Relaxed point defects in Bi4O7 (P-1)

Each is one defect in a periodic cell, named by the atoms that it adds and removes. Nearby atoms may have rearranged, and its site needn't be the most stable one. Unless it was free, the lattice is the bulk crystal's, which may come from another functional.

O in place of one Bi atom (Bi23O43, charge -4, atomic moments summing to 0.9 μB), loosely relaxed in r2SCAN:
66
Lattice="5.3261 -4.4527 7.4554 6.6058 -2.3456 -7.4506 8.3731 6.8323 -0.0056" pbc="T T T"
Bi 12.403 1.442 -6.585
O 10.538 0.274 -6.458
O 6.059 -1.213 -5.792
O 11.538 2.801 -5.219
O 8.697 -1.009 -4.174
O 6.129 0.811 -3.997
O 13.262 0.895 -4.003
Bi 6.666 -1.213 -3.769
O 15.278 3.525 -3.491
O 4.669 -1.569 -3.188
O 11.433 -1.37 -3.233
Bi 12.393 2.627 -2.96
Bi 11.004 -4.028 -2.708
O 10.523 1.829 -2.211
O 17.481 1.771 -2.126
Bi 3.194 -0.607 -1.852
Bi 9.927 -0.443 -1.853
Bi 16.708 -0.547 -1.77
O 8.974 5.139 -1.822
O 7.345 -1.146 -1.714
O 14.132 -1.083 -1.715
O 9.758 -2.583 -1.069
O 6.618 1.756 -1.054
O 13.314 2.055 -0.986
O 11.315 4.195 -0.964
Bi 7.871 -3.695 -0.907
O 11.907 -4.323 -0.784
Bi 9.379 3.142 -0.804
O 4.712 -0.597 -0.22
O 11.404 -0.535 -0.178
O 18.132 -0.712 -0.13
Bi 6.759 -0.047 -0.008
Bi 13.542 0.162 0.007
O 2.229 0.711 0.058
O 15.732 0.725 0.051
O 8.814 0.451 0.22
Bi 12.543 3.698 0.788
Bi 10.963 -3.143 0.879
O 8.727 4.927 0.938
O 8.988 -4.037 1.004
O 6.921 -1.907 0.998
O 10.578 2.664 1.024
O 13.59 -1.968 1.253
Bi 17.19 0.512 1.718
O 6.171 1.016 1.717
O 13.021 1.578 1.74
Bi 10.354 0.504 1.81
Bi 3.592 0.605 1.802
O 3.079 -1.842 2.338
O 9.673 -1.615 2.504
O 14.057 -1.869 2.556
Bi 9.486 4.201 2.783
Bi 7.805 -2.6 2.867
O 15.63 1.15 3.197
O 8.855 1.365 3.177
O 13.163 -1.031 3.294
Bi 6.86 1.163 3.743
Bi 13.626 1.21 3.724
O 6.931 -0.956 3.985
O 5.421 -3.601 4.246
O 11.613 0.937 4.208
Bi 11.006 -1.875 4.604
O 9.039 -2.714 5.175
O 9.912 -0.32 6.427
Bi 7.988 -1.472 6.696
Bi 5.347 -4.425 7.253

O in place of one Bi atom (Bi23O43, charge -8, atomic moments summing to 0.9 μB), loosely relaxed in r2SCAN:
66
Lattice="5.3261 -4.4527 7.4554 6.6058 -2.3456 -7.4506 8.3731 6.8323 -0.0056" pbc="T T T"
O 7.439 -2.291 -6.864
O 10.375 0.192 -6.516
O 11.01 2.855 -5.25
Bi 9.235 1.751 -4.691
O 8.704 -1.037 -4.255
O 13.416 0.946 -3.875
O 14.932 3.524 -3.923
Bi 6.676 -1.189 -3.767
O 6.84 0.908 -3.356
O 11.431 -1.317 -3.201
O 4.658 -1.402 -3.103
Bi 12.464 2.657 -2.837
Bi 10.98 -4.068 -2.747
O 10.588 1.667 -2.484
O 17.526 1.773 -2.078
Bi 3.082 -0.582 -1.87
O 7.348 -1.527 -1.801
Bi 9.91 -0.457 -1.788
O 9 5.241 -1.779
O 14.085 -1.196 -1.705
Bi 16.75 -0.464 -1.74
O 11.36 4.098 -1.114
O 9.744 -2.611 -1.014
O 13.296 1.981 -0.965
O 11.974 -4.163 -0.892
Bi 14.432 -3.618 -0.873
O 6.751 2.584 -0.946
Bi 9.181 3.21 -0.853
Bi 7.829 -3.668 -0.806
O 11.39 -0.489 -0.199
Bi 6.68 0 -0.172
O 18.037 -0.807 -0.053
O 4.418 -0.625 -0.093
Bi 13.575 0.069 0.149
O 15.782 0.805 0.109
O 8.86 0.558 0.17
O 2.005 0.649 0.256
Bi 5.835 3.868 0.698
Bi 11.057 -3.137 0.803
O 13.595 -2.431 0.82
Bi 12.439 3.739 0.776
O 6.95 -1.944 0.897
O 8.265 4.153 0.906
O 8.955 -4.049 1.038
O 10.543 2.677 0.976
Bi 10.342 0.52 1.74
Bi 17.249 0.561 1.714
O 11.216 -5.161 1.834
Bi 3.694 0.522 1.849
O 6.167 1.028 1.761
O 12.976 1.61 1.809
O 2.844 -1.792 2.156
O 9.637 -1.601 2.365
Bi 9.303 4.072 2.733
Bi 7.808 -2.62 2.798
O 8.858 1.404 3.145
O 15.689 1.334 3.213
O 13.459 -0.898 3.349
Bi 6.86 1.186 3.731
Bi 13.648 1.209 3.765
O 6.952 -0.933 3.937
O 5.396 -3.506 4
O 11.621 1.073 4.283
Bi 11.048 -1.724 4.598
O 9.24 -2.857 5.081
O 9.828 -0.292 6.326
